Relaxed surfaces of W5Mn4Ru (P4/mmm)

Miller indices refer to the conventional cell with roughly a = 3.0 Å, c = 15.2 Å. A slab's termination, or an adsorbate's site, needn't be the most stable one. Unless it was free, the lattice is the bulk crystal's, which may come from another functional.

A (001) slab (16 Mn, 4 Ru and 20 W atoms), relaxed in r2SCAN:
40
Lattice="4.1181 0 0 0 4.1181 0 0 0 48.1163" pbc="T T F"
Ru 2.059 0 7.854
W 0 0 9.272
W 2.059 2.059 9.272
Mn 0 2.059 10.773
Mn 2.059 0 11.02
W 0 0 12.485
W 2.059 2.059 12.485
Mn 2.059 0 14.117
Mn 0 2.059 14.103
W 0 0 15.718
W 2.059 2.059 15.718
Mn 2.059 0 17.342
Mn 0 2.059 17.326
W 0 0 18.931
W 2.059 2.059 18.931
Mn 2.059 0 20.543
Mn 0 2.059 20.541
W 0 0 22.285
W 2.059 2.059 22.285
Ru 2.059 0 24.062
Ru 0 2.059 24.056
W 0 0 25.833
W 2.059 2.059 25.833
Mn 2.059 0 27.577
Mn 0 2.059 27.575
W 0 0 29.187
W 2.059 2.059 29.187
Mn 2.059 0 30.793
Mn 0 2.059 30.776
W 0 0 32.4
W 2.059 2.059 32.4
Mn 2.059 0 34.015
Mn 0 2.059 34.001
W 0 0 35.633
W 2.059 2.059 35.633
Mn 0 2.059 37.098
Mn 2.059 0 37.345
W 0 0 38.847
W 2.059 2.059 38.847
Ru 0 2.059 40.264

A (001) slab (8 Mn, 2 Ru and 10 W atoms, net moment 1.1 μB), relaxed in r2SCAN with the first 14 atoms held:
20
Lattice="2.9119 0 0 0 2.9119 0 0 0 46.3412" pbc="T T F"
W 0 0 12.496
Mn 1.456 1.456 14.095
W 0 0 15.714
Mn 1.456 1.456 17.333
W 0 0 18.932
Mn 1.456 1.456 20.542
W 0 0 22.283
Ru 1.456 1.456 24.058
W 0 0 25.833
Mn 1.456 1.456 27.574
W 0 0 29.184
Mn 1.456 1.456 30.783
W 0 0 32.402
Mn 1.456 1.456 34.022
Ru 1.456 1.456 7.665
W 0 0 9.154
Mn 1.456 1.456 10.899
W 0 0 35.646
Mn 1.456 1.456 37.233
W 0 0 38.705
